Relaxed structures from a DFT study of these cases:
- an O vacancy with added F near the interface of amorphous HfO2 on amorphous InGaZnO4
- an O vacancy near the interface of amorphous HfO2 on amorphous InGaZnO4

They can include metastable forms and reference structures, such as a clean host or a free molecule. Learned potentials proposed many of the starting structures, and made any amorphous part.

A periodic cell (FGa20Hf40In20O159Zn20, charge +1), relaxed in r2SCAN:
260
Lattice="11 0 0 0 11 0 0 0 26.3517" pbc="T T T"
O 7.862 1.046 0.06
O 6.051 8.406 0.11
In 1.728 9.321 0.226
O 4.386 5.724 0.447
O 5.182 0.088 0.467
Ga 0.878 4.366 0.705
O 3.437 8.277 0.688
In 9.511 2.185 0.873
O 10.379 5.613 0.885
Zn 5.232 2.027 0.984
O 0.214 7.978 1.121
O 7.624 9.786 1.543
Zn 6.981 7.528 1.603
O 7.197 5.454 1.674
In 4.835 9.581 1.833
In 9.698 9.591 1.844
O 0.745 10.316 1.839
In 1.887 1.057 1.893
O 0.791 2.88 1.991
O 1.848 5.402 1.972
Zn 7.262 0.607 2.063
O 3.663 2.16 2.187
Ga 9.005 5.529 2.229
In 3.648 6.619 2.224
O 6.621 2.437 2.349
O 8.793 7.475 2.302
Ga 0.656 6.791 2.477
O 9.249 0.892 2.647
O 9.223 3.679 2.647
Zn 2.903 3.783 2.84
Zn 6.175 4.235 2.813
O 5.371 7.77 2.804
O 3.197 10.464 2.844
O 1.977 7.846 3.161
O 4.5 4.849 3.414
O 5.845 10.886 3.408
O 10.458 5.946 3.641
Ga 1.59 9.644 3.562
Zn 4.229 0.969 3.712
Zn 8.108 2.48 3.828
In 0.096 3.858 3.785
O 10.334 9.331 3.913
O 1.222 0.65 4.094
O 7.646 6.021 4.54
In 9.118 7.636 4.486
In 10.188 0.416 4.586
O 1.99 4.018 4.572
In 5.81 7.221 4.784
Ga 6.838 10.412 4.849
O 3.705 6.784 4.901
O 7.306 8.689 5.012
O 6.775 3.27 5.067
O 8.171 0.702 5.243
O 10.231 2.668 5.225
O 3.755 1.757 5.405
O 2.042 9.452 5.426
In 3.713 4.739 5.466
Ga 7.261 4.83 5.89
Ga 2.974 7.995 6.017
In 2.025 0.647 6.081
Zn 5.449 2.161 6.102
O 5.623 5.591 6.349
O 5.974 0.096 6.354
O 9.947 7.54 6.42
O 10.952 10.764 6.492
O 4.717 8.46 6.683
Zn 0.407 8.82 6.738
Ga 10.671 3.055 6.966
Ga 7.756 0.995 7.093
O 8.396 4.917 7.341
O 1.843 7.386 7.316
O 3.354 4.321 7.497
Ga 9.807 6.125 7.516
Ga 4.851 10.13 7.452
O 1.027 1.92 7.636
O 0.101 4.743 7.6
O 6.502 2.268 7.749
O 3.123 10.719 7.702
O 9.22 2.154 7.757
Zn 5.33 6.93 7.761
Zn 1.914 5.57 7.963
O 8.425 10.61 8.129
In 10.401 0.382 8.436
O 6.981 7.263 8.681
O 0.584 9.522 8.821
In 7.948 3.522 8.936
Ga 4.447 4.328 9.047
O 5.7 10.362 9.054
Zn 2.085 2.221 9.175
O 4.233 6.215 9.247
O 10.258 6.756 9.244
In 7.509 9.146 9.241
Ga 2.373 9.953 9.241
Zn 5.617 1.341 9.432
O 4.012 2.587 9.531
O 6.186 4.499 9.876
O 3.612 8.8 9.96
O 1.79 5.428 10.061
Ga 10.837 8.361 10.071
Ga 10.814 5.283 10.191
O 2.205 0.404 10.312
O 7.245 2.058 10.321
O 9.516 3.96 10.292
O 10.11 0.885 10.41
In 6.206 6.578 10.536
Ga 2.975 7.059 10.517
O 9.2 9.004 10.608
O 1.439 2.688 10.984
O 1.322 7.931 11.093
O 6.451 8.694 11.089
Ga 4.894 9.782 11.066
O 5.153 0.622 11.307
In 8.331 0.635 11.365
F 8.056 6.254 11.54
Zn 0.672 0.645 11.57
In 3.458 1.759 11.572
Zn 6.643 3.252 11.755
Ga 1.779 4.272 11.837
O 4.42 6.71 11.8
O 3.606 3.925 12.007
O 0.073 5.121 12.008
In 9.788 3.293 12.365
In 8.624 8.445 12.563
O 0.224 9.963 12.556
O 4.229 9.408 12.771
O 7.937 2.176 12.882
Ga 4.46 5.251 12.887
Ga 1.024 8.348 12.988
O 8.018 10.485 13.014
O 6.179 4.536 13.093
O 10.784 1.642 13.168
O 2.668 1.012 13.334
O 10.373 7.47 13.373
O 1.999 6.714 13.451
Zn 5.559 8.316 13.505
O 1.347 3.929 13.701
O 7.225 7.548 13.728
Zn 7.77 5.732 13.758
O 9.397 4.589 13.988
Zn 10.284 10.786 13.955
Hf 0.236 5.716 14.152
Zn 3.296 10.31 14.165
Hf 1.435 2.091 14.495
Hf 7.409 0.965 14.631
O 4.249 5.52 14.7
O 1.844 8.875 14.73
O 5.639 2.258 15.058
Hf 2.987 7.159 15.268
O 4.732 8.219 15.309
Hf 5.636 4.227 15.427
O 8.966 10.889 15.371
O 0.656 0.312 15.512
O 8.41 2.351 15.729
O 7.326 5.168 15.661
O 6.09 10.828 15.72
O 1.646 5.689 15.835
O 2.88 2.602 15.871
O 0.077 2.792 15.931
O 10.188 6.007 15.916
O 3.349 10.725 16.065
Hf 9.189 4.253 16.21
Hf 4.514 1.261 16.536
Hf 9.986 1.161 16.584
Hf 1.296 9.737 16.729
Hf 5.837 9.043 16.797
O 7.516 8.058 16.912
O 2.405 7.877 17.132
O 10.799 8.26 17.132
O 5.349 4.269 17.342
Hf 1.76 3.349 17.5
Hf 0.592 6.415 17.461
O 10.879 4.339 17.656
O 10.471 10.606 17.821
O 5.086 7.406 17.908
O 5.842 1.468 18.039
O 8.295 4.625 17.959
Hf 9.034 8.759 18.141
Hf 6.74 6.111 18.173
O 9.321 1.992 18.303
O 3.458 2.273 18.281
O 2.238 10.274 18.356
O 5.091 9.924 18.532
O 2.104 5.148 18.559
O 7.948 10.406 18.553
O 1.011 1.978 18.666
Hf 3.533 8.502 19.021
Hf 5.202 3.207 19.168
O 8.105 7.193 19.202
Hf 9.822 3.791 19.318
O 10.575 6.124 19.325
Hf 9.661 0.428 19.649
Hf 2.549 0.841 19.695
O 5.832 5.284 19.705
O 1.65 7.772 19.68
Hf 6.303 0.252 19.759
O 9.97 8.938 19.975
O 6.834 2.498 20.166
O 4.551 1.273 20.38
Hf 1.379 5.77 20.386
O 8.62 4.786 20.545
O 0.501 0.172 20.617
O 2.987 9.922 20.616
O 0.419 4.036 20.726
O 4.254 7.59 20.657
O 9.678 2.211 20.768
O 4.15 3.83 20.797
O 8.102 0.17 20.923
Hf 9.253 6.697 20.923
Hf 0.782 9.124 21.046
O 2.26 1.998 21.389
O 5.976 9.924 21.446
Hf 4.665 5.718 21.601
Hf 7.523 3.538 21.738
O 0.158 7.027 21.753
Hf 0.371 2.239 21.879
O 7.891 7.831 21.857
O 2.543 5.932 21.996
Hf 4.114 2.333 22.329
O 6.509 5.204 22.287
Hf 4.173 9.221 22.26
Hf 7.89 9.78 22.397
O 2.073 8.688 22.604
O 10.065 9.553 22.57
O 4.017 0.218 22.84
O 6.149 2.415 22.874
O 8.96 5.659 22.868
O 5.083 7.388 23.093
O 4.147 4.29 23.218
O 8.693 2.911 23.268
O 0.601 0.818 23.454
O 0.395 3.402 23.521
Hf 1.527 6.965 23.463
Hf 7.242 6.727 23.559
O 8.506 0.123 24.011
O 7.255 8.761 24.12
O 3.252 2.116 24.295
Hf 9.688 4.424 24.349
Hf 10.388 10.425 24.373
O 3.944 9.262 24.518
O 6.11 0.301 24.562
Hf 7.292 1.993 24.581
O 0.089 6.025 24.608
O 2.948 6.342 24.712
Hf 4.113 0.239 24.867
O 5.883 5.836 24.883
O 0.601 8.632 24.884
Hf 1.196 2.069 25.004
Hf 4.011 4.356 25.186
O 8.476 6.339 25.273
Hf 4.576 7.42 25.329
O 8.252 3.588 25.639
O 5.573 3.059 25.718
Hf 7.256 10.024 25.791
O 10.777 0.821 25.921
O 10.751 3.357 25.928
Hf 10.146 7.28 25.872
O 9.293 9.259 25.912
O 2.267 3.694 26.012
O 2.37 0.39 26.11
Zn 6.893 4.863 26.219

A periodic cell (FGa20Hf40In20O159Zn20, charge +1), relaxed in r2SCAN:
260
Lattice="11 0 0 0 11 0 0 0 26.3517" pbc="T T T"
O 7.866 1.042 0.052
O 6.055 8.399 0.099
In 1.721 9.311 0.243
O 4.387 5.703 0.438
O 5.174 0.085 0.462
Ga 0.872 4.343 0.716
O 3.439 8.265 0.669
In 9.518 2.174 0.882
O 10.379 5.602 0.896
Zn 5.228 2.023 0.989
O 0.205 7.968 1.124
O 7.621 9.781 1.532
Zn 6.975 7.508 1.593
O 7.181 5.436 1.682
In 4.836 9.572 1.824
In 1.878 1.049 1.91
In 9.692 9.576 1.856
O 0.739 10.303 1.85
O 0.753 2.852 1.986
O 1.843 5.375 1.985
Zn 7.259 0.602 2.062
O 3.656 2.159 2.195
Ga 8.992 5.517 2.238
In 3.634 6.605 2.203
O 6.615 2.432 2.347
O 8.783 7.464 2.303
Ga 0.647 6.774 2.479
O 9.246 0.868 2.64
O 9.216 3.668 2.644
O 5.354 7.752 2.783
O 3.196 10.452 2.834
Zn 2.94 3.78 2.893
Zn 6.165 4.221 2.856
O 1.979 7.835 3.137
O 5.84 10.871 3.398
O 4.5 4.89 3.464
O 10.452 5.938 3.649
Ga 1.608 9.626 3.577
Zn 4.223 0.947 3.715
Zn 8.123 2.46 3.836
In 0.091 3.848 3.79
O 10.32 9.307 3.926
O 1.217 0.629 4.097
O 7.652 5.993 4.53
In 9.104 7.62 4.502
In 10.18 0.393 4.586
O 1.984 3.997 4.584
In 5.776 7.182 4.75
Ga 6.825 10.387 4.846
O 6.769 3.253 5.05
O 3.663 6.818 4.959
O 7.271 8.656 4.994
O 8.158 0.682 5.231
O 10.182 2.639 5.197
O 3.726 1.739 5.397
O 2.054 9.448 5.444
In 3.633 4.799 5.554
Ga 7.249 4.808 5.878
In 2.009 0.636 6.094
Zn 5.414 2.166 6.072
Ga 2.981 8.015 6.124
O 5.963 0.094 6.337
O 5.62 5.586 6.319
O 9.897 7.546 6.46
O 10.942 10.761 6.495
O 4.735 8.474 6.723
Zn 0.379 8.823 6.741
Ga 10.61 3.053 6.941
Ga 7.722 0.995 7.08
O 0.06 4.767 7.414
O 8.32 4.911 7.387
O 1.79 7.444 7.39
Ga 9.759 6.1 7.523
Ga 4.868 10.144 7.476
O 0.973 1.928 7.621
O 3.245 4.485 7.58
O 6.437 2.249 7.723
Zn 5.512 6.946 7.713
O 3.142 10.751 7.725
O 9.161 2.188 7.778
Zn 1.726 5.626 8.073
O 8.432 10.61 8.078
In 10.377 0.404 8.438
O 7.144 7.251 8.698
O 0.601 9.564 8.826
In 7.752 3.505 8.922
O 5.734 10.388 9.064
Zn 1.998 2.292 9.173
O 4.422 6.451 9.232
In 7.544 9.174 9.232
Ga 4.141 4.535 9.272
O 10.293 6.683 9.27
Ga 2.379 10.021 9.266
Zn 5.472 1.388 9.43
O 3.911 2.675 9.553
O 6.069 4.537 10.018
Ga 10.91 8.35 10.031
O 2.332 5.392 10.114
O 3.606 8.905 10.052
O 2.12 0.472 10.314
O 7.097 2.052 10.311
O 10.031 0.912 10.408
In 6.202 6.623 10.53
O 9.267 8.992 10.548
O 9.009 3.992 10.589
Ga 3.093 7.129 10.557
Ga 9.793 5.615 10.656
O 1.304 2.756 10.953
O 1.345 7.892 11.092
O 6.496 8.716 11.097
Ga 4.927 9.819 11.113
O 5.044 0.651 11.295
In 8.235 0.719 11.345
F 8.29 6.492 11.394
Zn 0.593 0.645 11.552
In 3.376 1.826 11.575
Zn 6.663 3.377 11.744
Ga 1.697 4.391 11.669
O 4.49 6.725 11.878
O 10.988 5.223 11.952
O 3.495 3.915 12.089
In 9.771 3.258 12.52
In 8.68 8.569 12.513
O 0.179 9.925 12.538
O 4.325 9.413 12.829
O 7.906 2.202 12.9
Ga 4.423 5.215 12.912
Ga 1.041 8.337 12.98
O 7.967 10.543 12.982
O 10.785 1.591 13.196
O 6.086 4.458 13.19
O 2.643 1.015 13.344
O 2.012 6.71 13.437
O 10.361 7.502 13.431
O 1.265 3.956 13.613
Zn 5.66 8.329 13.556
O 7.374 7.654 13.761
Zn 10.326 10.769 13.982
O 9.566 4.49 14.157
Hf 0.213 5.728 14.158
Zn 3.34 10.344 14.151
Hf 1.437 2.155 14.462
Hf 7.396 0.991 14.615
O 1.89 8.887 14.71
O 4.246 5.519 14.759
O 5.683 2.296 15.075
Hf 3.014 7.154 15.244
Hf 5.784 4.306 15.323
Zn 8.347 7.019 15.256
O 4.773 8.221 15.341
O 8.961 10.897 15.348
O 0.663 0.303 15.515
O 8.408 2.368 15.742
O 6.077 10.844 15.701
O 1.559 5.754 15.819
O 2.86 2.631 15.859
O 7.366 5.364 15.869
O 10.044 6.165 15.947
O 0.106 2.752 15.973
O 3.363 10.757 16.057
Hf 9.244 4.212 16.234
Hf 4.527 1.318 16.507
Hf 9.987 1.133 16.579
O 7.699 8.255 16.679
Hf 1.379 9.765 16.692
Hf 5.883 9.075 16.791
O 2.483 7.871 17.127
O 10.867 8.312 17.135
O 5.404 4.207 17.305
Hf 1.764 3.351 17.498
Hf 0.64 6.474 17.512
O 10.9 4.4 17.594
O 5.25 7.382 17.882
O 10.47 10.621 17.857
O 5.828 1.429 18.034
O 8.34 4.523 18.013
Hf 6.735 5.951 18.167
Hf 9.094 8.794 18.154
O 9.358 2.01 18.294
O 3.45 2.259 18.264
O 2.265 10.285 18.35
O 2.123 5.155 18.549
O 5.114 9.884 18.538
O 7.955 10.401 18.572
O 1.011 2.035 18.725
Hf 3.571 8.485 19.018
Hf 5.195 3.169 19.149
O 8.131 7.169 19.062
Hf 9.87 3.817 19.316
O 10.599 6.085 19.327
O 1.646 7.75 19.626
Hf 9.659 0.481 19.653
Hf 2.549 0.84 19.693
O 5.856 5.182 19.717
Hf 6.307 0.239 19.771
O 9.979 8.832 19.996
O 6.828 2.444 20.155
O 4.538 1.25 20.371
Hf 1.413 5.759 20.405
O 0.487 0.145 20.603
O 8.648 4.789 20.555
O 4.258 7.529 20.624
O 2.995 9.884 20.601
O 9.676 2.242 20.774
O 4.127 3.805 20.791
O 0.461 4.038 20.751
O 8.117 0.167 20.933
Hf 9.263 6.722 20.887
Hf 0.796 9.102 21.037
O 2.258 1.96 21.409
O 5.977 9.913 21.439
Hf 4.671 5.677 21.619
Hf 7.535 3.508 21.706
O 0.18 7.012 21.74
O 7.867 7.82 21.812
Hf 0.376 2.245 21.893
O 2.558 5.928 22.019
Hf 4.116 2.315 22.33
O 6.526 5.175 22.284
Hf 4.178 9.209 22.263
Hf 7.901 9.762 22.392
O 2.077 8.68 22.596
O 10.067 9.528 22.566
O 4.021 0.2 22.836
O 6.155 2.398 22.856
O 8.986 5.693 22.865
O 5.084 7.371 23.077
O 4.156 4.271 23.219
O 8.694 2.915 23.256
O 0.595 0.811 23.452
O 0.404 3.4 23.527
Hf 7.258 6.711 23.546
Hf 1.525 6.962 23.478
O 8.511 0.11 24.005
O 7.27 8.743 24.107
O 3.252 2.099 24.293
Hf 9.682 4.428 24.347
Hf 10.39 10.411 24.373
O 3.958 9.248 24.502
O 6.112 0.292 24.558
Hf 7.293 1.989 24.576
O 0.096 6.015 24.619
O 2.951 6.33 24.712
Hf 4.114 0.225 24.87
O 5.895 5.832 24.875
O 0.609 8.619 24.885
Hf 1.193 2.054 25.011
Hf 4.004 4.341 25.191
O 8.482 6.318 25.272
Hf 4.585 7.408 25.317
O 8.242 3.585 25.624
O 5.568 3.048 25.713
Hf 7.266 10.017 25.785
O 10.778 0.804 25.919
O 10.742 3.348 25.923
Hf 10.144 7.268 25.878
O 9.295 9.247 25.905
O 2.263 3.676 26.016
O 2.369 0.376 26.111
Zn 6.881 4.848 26.227

A periodic cell (FGa20Hf40In20O159Zn20, charge +1), relaxed in r2SCAN:
260
Lattice="11 0 0 0 11 0 0 0 26.3517" pbc="T T T"
O 7.873 1.046 0.057
O 6.053 8.407 0.102
In 1.722 9.321 0.236
O 4.385 5.712 0.437
O 5.177 0.095 0.466
Ga 0.878 4.348 0.715
O 3.437 8.274 0.669
In 9.528 2.176 0.881
O 10.386 5.608 0.891
Zn 5.225 2.032 0.988
O 0.208 7.975 1.123
O 7.627 9.785 1.535
Zn 6.976 7.51 1.587
O 7.184 5.441 1.676
In 4.836 9.578 1.821
O 0.741 10.31 1.849
In 1.882 1.055 1.905
In 9.696 9.577 1.851
O 0.756 2.857 1.986
O 1.844 5.378 1.99
Zn 7.258 0.608 2.057
O 3.657 2.168 2.198
Ga 8.995 5.523 2.229
In 3.632 6.614 2.196
O 6.613 2.439 2.349
O 8.783 7.467 2.3
Ga 0.649 6.781 2.477
O 9.243 0.884 2.647
O 9.221 3.677 2.639
Zn 6.166 4.23 2.85
O 5.354 7.757 2.779
O 3.197 10.458 2.837
Zn 2.942 3.789 2.895
O 1.981 7.84 3.139
O 5.842 10.876 3.398
O 4.504 4.899 3.467
O 10.454 5.945 3.646
Ga 1.608 9.631 3.574
Zn 4.226 0.954 3.713
Zn 8.126 2.465 3.823
In 0.094 3.856 3.786
O 10.32 9.315 3.923
O 1.216 0.638 4.095
O 7.652 6 4.526
In 9.103 7.627 4.495
In 10.18 0.401 4.584
O 1.985 4.005 4.588
In 5.776 7.184 4.742
Ga 6.827 10.391 4.844
O 6.779 3.257 5.047
O 3.664 6.826 4.967
O 7.27 8.66 4.996
O 8.162 0.682 5.236
O 10.19 2.652 5.198
O 3.729 1.751 5.395
O 2.045 9.454 5.444
In 3.639 4.805 5.551
Ga 7.253 4.814 5.872
In 2.005 0.654 6.087
Zn 5.421 2.175 6.06
Ga 2.981 8.027 6.125
O 5.963 0.107 6.333
O 5.624 5.591 6.32
O 9.905 7.556 6.448
O 10.943 10.778 6.499
O 4.733 8.493 6.721
Zn 0.376 8.839 6.739
Ga 10.616 3.068 6.939
Ga 7.72 0.999 7.079
O 0.058 4.781 7.429
O 8.325 4.921 7.381
O 1.798 7.465 7.405
Ga 9.757 6.119 7.519
Ga 4.858 10.165 7.469
O 0.976 1.945 7.629
O 3.244 4.493 7.579
O 6.44 2.264 7.716
Zn 5.532 6.972 7.696
O 3.128 10.768 7.715
O 9.166 2.196 7.772
Zn 1.731 5.64 8.056
O 8.433 10.625 8.091
In 10.377 0.425 8.443
O 7.168 7.272 8.678
O 0.573 9.574 8.837
In 7.765 3.506 8.91
O 5.722 10.422 9.053
Zn 2.005 2.305 9.177
O 4.445 6.461 9.217
In 7.539 9.197 9.246
Ga 2.357 10.027 9.245
Ga 4.152 4.551 9.26
O 10.299 6.708 9.262
Zn 5.478 1.412 9.427
O 3.917 2.697 9.568
O 6.087 4.544 10.032
O 3.598 8.912 10.003
O 2.378 5.391 10.131
Ga 10.888 8.37 10.058
O 2.116 0.471 10.312
O 7.125 2.039 10.296
O 10.04 0.916 10.426
In 6.223 6.647 10.505
Ga 3.103 7.147 10.533
O 9.048 3.977 10.559
Ga 9.833 5.602 10.624
O 9.241 8.985 10.599
O 1.333 2.77 10.967
O 1.354 7.903 11.086
O 6.447 8.737 11.052
Ga 4.9 9.846 11.075
O 5.052 0.673 11.295
In 8.238 0.695 11.356
F 8.31 6.433 11.384
Zn 0.602 0.601 11.562
In 3.374 1.823 11.581
Zn 6.724 3.373 11.723
Ga 1.736 4.403 11.682
O 0.019 5.213 11.923
O 4.501 6.743 11.865
O 3.519 3.9 12.178
In 9.854 3.23 12.465
O 0.139 9.895 12.546
In 8.738 8.592 12.62
O 4.254 9.423 12.774
O 7.934 2.2 12.889
Ga 4.479 5.237 12.894
Ga 1.05 8.318 12.974
O 7.921 10.525 12.999
O 10.801 1.561 13.192
O 6.223 4.584 13.152
O 2.627 0.992 13.332
O 2.008 6.686 13.446
O 10.386 7.462 13.393
Zn 5.57 8.273 13.446
O 1.181 3.921 13.61
O 7.275 7.544 13.577
Zn 7.791 5.78 13.892
O 9.383 4.607 13.999
Zn 10.379 10.763 14.025
Hf 0.237 5.714 14.167
Zn 3.324 10.321 14.159
Hf 1.454 2.129 14.484
Hf 7.412 0.97 14.62
O 4.254 5.509 14.721
O 1.861 8.871 14.704
O 5.648 2.256 15.053
Hf 3.009 7.151 15.254
O 4.768 8.196 15.274
Hf 5.65 4.224 15.422
O 8.982 10.884 15.35
O 0.691 0.322 15.525
O 8.423 2.353 15.725
O 7.324 5.208 15.75
O 6.103 10.831 15.724
O 1.653 5.682 15.827
O 2.891 2.624 15.854
O 0.08 2.787 15.925
O 10.193 6 15.935
O 3.371 10.718 16.062
Hf 9.213 4.238 16.241
Hf 4.537 1.258 16.534
Hf 9.995 1.151 16.582
Hf 1.325 9.732 16.726
Hf 5.849 9.034 16.774
O 7.546 8.082 16.868
O 2.436 7.871 17.116
O 10.829 8.254 17.124
O 5.345 4.234 17.336
Hf 1.782 3.342 17.506
Hf 0.617 6.41 17.467
O 10.901 4.327 17.66
O 10.49 10.595 17.811
O 5.117 7.388 17.889
O 5.86 1.453 18.037
O 8.32 4.585 17.985
Hf 6.757 6.081 18.147
Hf 9.051 8.752 18.123
O 9.342 1.98 18.3
O 3.472 2.252 18.27
O 2.258 10.262 18.352
O 5.113 9.905 18.524
O 2.126 5.139 18.557
O 7.973 10.4 18.55
O 1.028 1.972 18.668
Hf 3.561 8.488 19.015
Hf 5.219 3.191 19.168
O 8.124 7.175 19.167
Hf 9.848 3.775 19.33
O 10.594 6.11 19.321
Hf 9.678 0.413 19.646
Hf 2.566 0.828 19.694
O 5.859 5.258 19.687
O 1.667 7.757 19.661
Hf 6.32 0.237 19.754
O 9.984 8.919 19.965
O 6.852 2.482 20.164
O 4.566 1.264 20.374
Hf 1.397 5.76 20.388
O 0.521 0.151 20.608
O 8.647 4.774 20.555
O 4.273 7.57 20.645
O 3.009 9.906 20.607
O 0.445 4.024 20.73
O 9.703 2.192 20.766
O 4.16 3.822 20.792
O 8.118 0.158 20.918
Hf 9.264 6.694 20.911
Hf 0.798 9.108 21.034
O 2.275 1.983 21.387
O 5.987 9.916 21.44
Hf 4.677 5.708 21.598
Hf 7.53 3.531 21.735
O 0.171 7.018 21.744
O 7.896 7.823 21.843
Hf 0.389 2.226 21.884
O 2.556 5.93 21.997
Hf 4.126 2.325 22.329
O 6.52 5.198 22.282
Hf 4.186 9.218 22.258
Hf 7.904 9.77 22.393
O 2.083 8.682 22.596
O 10.073 9.543 22.564
O 4.029 0.214 22.837
O 6.158 2.41 22.873
O 8.972 5.662 22.868
O 5.089 7.381 23.087
O 4.156 4.283 23.214
O 8.705 2.904 23.258
O 0.615 0.807 23.453
O 0.407 3.393 23.52
Hf 1.533 6.962 23.463
Hf 7.256 6.72 23.558
O 8.515 0.115 24.006
O 7.266 8.754 24.113
O 3.26 2.112 24.295
Hf 9.694 4.42 24.346
Hf 10.398 10.415 24.369
O 3.958 9.258 24.506
O 6.118 0.297 24.564
Hf 7.306 1.986 24.578
O 0.098 6.018 24.606
O 2.954 6.334 24.706
Hf 4.12 0.234 24.869
O 5.894 5.835 24.88
O 0.612 8.625 24.882
Hf 1.202 2.061 25.007
Hf 4.007 4.347 25.182
O 8.485 6.336 25.271
Hf 4.583 7.415 25.315
O 8.25 3.589 25.623
O 5.575 3.061 25.72
Hf 7.27 10.02 25.787
O 10.784 0.81 25.916
O 10.751 3.351 25.923
Hf 10.152 7.272 25.87
O 9.3 9.252 25.905
O 2.268 3.683 26.015
O 2.375 0.385 26.113
Zn 6.875 4.836 26.227
